Relaxed structures: Cmce CoGe2(111) on P63mc AlN(10-10)

2 cells of CoGe2(111) on 6 of AlN(10-10), with [1-10] along [1-210]; the film is strained by +4.6% and −2.1% in the plane and −0.7% along its normal. The learned potential PET-MAD placed the film on the substrate, for up to three pairs of terminations. DFT then relaxed up to 6 Å on each side of the interface, with the rest of the substrate held and the rest of the film rigid, and the same atoms of each slab alone.

The interface (84 Al, 32 Co, 64 Ge and 84 N atoms), relaxed in r2SCAN+rVV10:
264
Lattice="6.2031 0 0 0 14.9154 0 0 0 46.08" pbc="T T F"
N 3.1 3.088 6.919
N 6.202 3.088 6.919
N 3.1 8.06 6.919
N 6.202 8.06 6.919
N 3.1 13.032 6.919
N 6.202 13.032 6.919
Al 3.099 4.838 7.115
Al 6.2 4.838 7.115
Al 3.099 9.81 7.115
Al 6.2 9.81 7.115
Al 3.099 14.782 7.115
Al 6.2 14.782 7.115
N 1.548 0.605 7.748
N 4.65 0.605 7.748
Al 1.55 2.504 7.685
Al 4.652 2.504 7.685
N 1.548 5.576 7.748
N 4.65 5.576 7.748
Al 1.55 7.476 7.685
Al 4.652 7.476 7.685
N 1.548 10.548 7.748
N 4.65 10.548 7.748
Al 1.55 12.448 7.685
Al 4.652 12.448 7.685
N 1.55 3.065 9.558
N 4.651 3.065 9.558
Al 1.55 4.949 9.594
Al 4.651 4.949 9.594
N 1.55 8.037 9.558
N 4.651 8.037 9.558
Al 1.55 9.921 9.594
Al 4.651 9.921 9.594
N 1.55 13.008 9.558
N 4.651 13.008 9.558
Al 1.55 14.893 9.594
Al 4.651 14.893 9.594
N 3.1 0.586 10.445
N 6.202 0.586 10.445
Al 3.101 2.49 10.441
Al 6.202 2.49 10.441
N 3.1 5.558 10.445
N 6.202 5.558 10.445
Al 3.101 7.461 10.441
Al 6.202 7.461 10.441
N 3.1 10.53 10.445
N 6.202 10.53 10.445
Al 3.101 12.433 10.441
Al 6.202 12.433 10.441
N 0 3.066 12.239
N 3.102 3.066 12.239
Al 0 4.963 12.239
Al 3.102 4.963 12.239
N 0 8.038 12.239
N 3.102 8.038 12.239
Al 0 9.935 12.239
Al 3.102 9.935 12.239
N 0 13.01 12.239
N 3.102 13.01 12.239
Al 0 14.907 12.239
Al 3.102 14.907 12.239
N 1.551 0.58 13.134
N 4.652 0.58 13.134
Al 1.551 2.478 13.134
Al 4.652 2.478 13.134
N 1.551 5.552 13.134
N 4.652 5.552 13.134
Al 1.551 7.449 13.134
Al 4.652 7.449 13.134
N 1.551 10.524 13.134
N 4.652 10.524 13.134
Al 1.551 12.421 13.134
Al 4.652 12.421 13.134
N 1.551 3.066 14.925
N 4.652 3.066 14.925
Al 1.551 4.963 14.925
Al 4.652 4.963 14.925
N 1.551 8.038 14.925
N 4.652 8.038 14.925
Al 1.551 9.935 14.925
Al 4.652 9.935 14.925
N 1.551 13.01 14.925
N 4.652 13.01 14.925
Al 1.551 14.907 14.925
Al 4.652 14.907 14.925
N 0 0.58 15.821
N 3.102 0.58 15.821
Al 0 2.478 15.821
Al 3.102 2.478 15.821
N 0 5.552 15.821
N 3.102 5.552 15.821
Al 0 7.449 15.821
Al 3.102 7.449 15.821
N 0 10.524 15.821
N 3.102 10.524 15.821
Al 0 12.421 15.821
Al 3.102 12.421 15.821
N 0 3.066 17.611
N 3.102 3.066 17.611
Al 0 4.963 17.611
Al 3.102 4.963 17.611
N 0 8.038 17.611
N 3.102 8.038 17.611
Al 0 9.935 17.611
Al 3.102 9.935 17.611
N 0 13.01 17.611
N 3.102 13.01 17.611
Al 0 14.907 17.611
Al 3.102 14.907 17.611
N 1.551 0.58 18.507
N 4.652 0.58 18.507
Al 1.551 2.478 18.507
Al 4.652 2.478 18.507
N 1.551 5.552 18.507
N 4.652 5.552 18.507
Al 1.551 7.449 18.507
Al 4.652 7.449 18.507
N 1.551 10.524 18.507
N 4.652 10.524 18.507
Al 1.551 12.421 18.507
Al 4.652 12.421 18.507
N 1.561 3.062 20.297
N 4.666 3.057 20.308
Al 1.55 4.958 20.293
Al 4.665 4.955 20.306
N 1.532 8.033 20.298
N 4.652 8.028 20.283
Al 1.524 9.936 20.301
Al 4.638 9.93 20.295
N 1.537 13.001 20.311
N 4.643 13.002 20.313
Al 1.548 14.896 20.297
Al 4.66 14.898 20.298
Al 3.101 7.43 21.145
N 0.004 0.569 21.201
N 3.106 0.572 21.175
Al 0.024 2.462 21.195
Al 3.104 2.466 21.194
N 0.015 5.548 21.212
N 3.099 5.534 21.181
Al 6.184 7.447 21.201
N 3.086 10.52 21.156
N 6.17 10.501 21.207
Al 3.087 12.404 21.21
Al 6.19 12.396 21.216
N 3.106 8.024 22.901
Al 3.015 9.923 22.939
N 0.049 3.068 22.989
N 3.123 3.065 23
Al 3.084 4.949 22.976
Al 0.051 4.95 23.015
N 6.154 8.02 23.025
Al 6.181 9.927 23.043
N 3.069 13.012 23.031
N 6.179 13.005 23.022
Al 0.026 14.879 23.003
Al 3.098 14.881 22.953
N 1.574 0.613 23.793
N 4.657 0.567 23.806
Al 4.69 2.438 23.783
N 4.659 5.536 23.791
Al 1.551 7.42 23.789
N 1.52 10.543 23.778
N 4.558 10.532 23.819
N 1.582 5.546 23.94
Al 4.595 7.408 23.895
Al 1.513 12.35 23.889
Al 4.623 12.419 23.92
Al 1.587 2.503 23.996
Ge 4.558 4.908 25.622
Ge 4.174 9.97 25.627
Ge 1.986 0.428 25.711
Ge 4.451 0.548 25.787
Ge 2.655 7.996 25.85
Ge 5.798 2.859 26.1
Ge 1.996 5.039 26.083
Co 1.863 2.703 26.502
Ge 4.933 12.56 26.466
Ge 1.411 11.452 26.55
Ge 6.053 7.905 26.658
Co 0.843 13.703 26.874
Co 4.122 6.58 26.995
Co 5.77 10.156 27.207
Co 3.406 10.942 27.701
Co 1.736 7.01 27.763
Co 4.901 14.552 27.856
Ge 0.777 0.919 27.993
Ge 3.935 8.617 28.2
Ge 2.819 13.267 28.198
Co 0.127 3.177 28.271
Ge 5.959 5.567 28.323
Ge 4.288 1.937 28.367
Ge 1.412 9.407 28.43
Ge 2.329 3.461 28.98
Ge 3.297 5.788 29.134
Ge 0.129 13.265 29.237
Ge 5.293 11.029 29.294
Ge 1.051 7.238 30.124
Ge 2.663 11.114 30.12
Ge 4.157 14.744 30.148
Ge 1.566 0.778 30.391
Ge 5.613 3.585 30.362
Ge 4.66 8.244 30.501
Co 2.114 13.355 30.623
Co 3.596 2.136 30.692
Co 5.188 5.917 30.681
Co 0.598 9.611 30.664
Co 1.423 2.973 31.495
Co 2.978 6.683 31.522
Co 4.525 10.43 31.495
Co 6.079 14.141 31.522
Ge 3.55 4.335 31.745
Ge 0.448 11.793 31.745
Ge 5.596 1.531 31.987
Ge 0.943 5.283 32.012
Ge 2.494 8.989 31.987
Ge 4.044 12.74 32.012
Ge 2.915 1.626 32.921
Ge 5.007 6.775 32.92
Ge 6.016 9.083 32.921
Ge 1.906 14.232 32.92
Ge 0.779 3.117 33.831
Ge 3.881 10.575 33.831
Ge 2.329 6.868 33.855
Ge 5.431 14.326 33.855
Ge 4.372 4.063 34.094
Ge 1.27 11.521 34.094
Co 4.945 1.716 34.322
Co 0.294 5.428 34.349
Co 1.843 9.174 34.322
Co 3.396 12.886 34.349
Co 2.7 2.484 35.185
Co 4.222 6.231 35.166
Co 5.801 9.941 35.185
Co 1.12 13.689 35.166
Ge 3.345 0.134 35.52
Ge 0.243 7.591 35.52
Ge 0.697 1.092 35.68
Ge 2.212 4.798 35.666
Ge 3.799 8.55 35.68
Ge 5.313 12.255 35.666
Ge 4.723 2.57 36.563
Ge 5.702 4.928 36.565
Ge 1.621 10.027 36.563
Ge 2.6 12.386 36.565
Ge 2.04 2.698 37.496
Ge 3.524 6.435 37.499
Ge 5.142 10.155 37.496
Ge 0.423 13.893 37.499
Co 0.06 1.31 37.989
Co 1.518 4.97 37.98
Ge 1.06 7.313 37.995
Co 3.162 8.768 37.989
Co 4.62 12.428 37.98
Ge 4.161 14.771 37.995
Co 3.97 2.119 38.74
Co 5.407 5.783 38.735
Co 0.869 9.577 38.74
Co 2.306 13.241 38.735
Ge 6.01 3.483 38.987
Ge 2.908 10.941 38.987
Ge 2.002 0.673 39.232
Ge 3.448 4.385 39.229
Ge 5.104 8.131 39.232
Ge 0.346 11.843 39.229

The strained slab of Cmce CoGe2(111) alone (32 Co and 64 Ge atoms), relaxed in r2SCAN+rVV10:
96
Lattice="6.2031 0 0 0 14.9154 0 0 0 26.88" pbc="T T F"
Ge 0.402 2.662 6.552
Ge 3.503 10.12 6.552
Ge 5.871 0.143 6.732
Ge 2.77 7.601 6.732
Ge 4.508 3.825 7.44
Ge 1.406 11.282 7.44
Ge 2.851 0.18 7.584
Ge 5.952 7.638 7.584
Co 2.397 2.5 7.94
Ge 1.929 4.781 7.941
Co 5.498 9.958 7.94
Ge 5.03 12.239 7.941
Co 4.019 6.145 8.007
Co 0.917 13.602 8.007
Co 1.694 6.981 8.77
Co 4.795 14.439 8.77
Co 0.199 3.24 8.985
Co 3.3 10.698 8.985
Ge 0.719 0.941 9.064
Ge 3.82 8.398 9.064
Ge 4.329 1.861 9.323
Ge 1.227 9.318 9.323
Ge 5.882 5.534 9.368
Ge 2.78 12.991 9.368
Ge 2.207 3.329 10.265
Ge 3.203 5.705 10.252
Ge 5.309 10.787 10.265
Ge 0.101 13.162 10.252
Ge 5.668 3.443 11.247
Ge 1.035 7.151 11.169
Ge 2.567 10.901 11.248
Ge 4.137 14.609 11.169
Ge 1.536 0.627 11.441
Ge 4.637 8.085 11.441
Co 3.635 2.006 11.656
Co 5.187 5.758 11.678
Co 0.534 9.464 11.656
Co 2.085 13.216 11.678
Co 1.405 2.817 12.515
Co 2.959 6.527 12.542
Co 4.506 10.274 12.515
Co 6.06 13.985 12.542
Ge 3.531 4.179 12.765
Ge 0.429 11.636 12.765
Ge 5.577 1.375 13.007
Ge 0.924 5.127 13.032
Ge 2.475 8.832 13.007
Ge 4.026 12.584 13.032
Ge 2.896 1.47 13.941
Ge 4.989 6.619 13.94
Ge 5.998 8.927 13.941
Ge 1.887 14.076 13.94
Ge 0.76 2.961 14.851
Ge 2.311 6.712 14.875
Ge 3.862 10.418 14.851
Ge 5.412 14.17 14.875
Ge 4.353 3.907 15.114
Ge 1.252 11.364 15.114
Co 4.926 1.56 15.342
Co 1.825 9.018 15.342
Co 0.275 5.272 15.369
Co 3.377 12.73 15.369
Co 2.681 2.328 16.205
Co 4.203 6.075 16.186
Co 5.783 9.785 16.205
Co 1.101 13.533 16.186
Ge 0.224 7.435 16.54
Ge 3.326 14.893 16.54
Ge 0.678 0.936 16.7
Ge 2.193 4.642 16.686
Ge 3.78 8.393 16.7
Ge 5.294 12.099 16.686
Ge 4.704 2.413 17.583
Ge 5.683 4.772 17.585
Ge 1.603 9.871 17.583
Ge 2.582 12.23 17.585
Ge 2.022 2.542 18.516
Ge 3.505 6.279 18.519
Ge 5.123 9.999 18.516
Ge 0.404 13.737 18.519
Co 0.041 1.154 19.009
Co 1.5 4.814 19
Ge 1.041 7.157 19.015
Co 3.143 8.612 19.009
Co 4.601 12.272 19
Ge 4.142 14.615 19.015
Co 3.952 1.963 19.76
Co 5.388 5.627 19.755
Co 0.85 9.421 19.76
Co 2.287 13.085 19.755
Ge 5.991 3.327 20.007
Ge 2.889 10.785 20.007
Ge 3.429 4.229 20.249
Ge 0.328 11.687 20.249
Ge 1.983 0.517 20.252
Ge 5.085 7.975 20.252
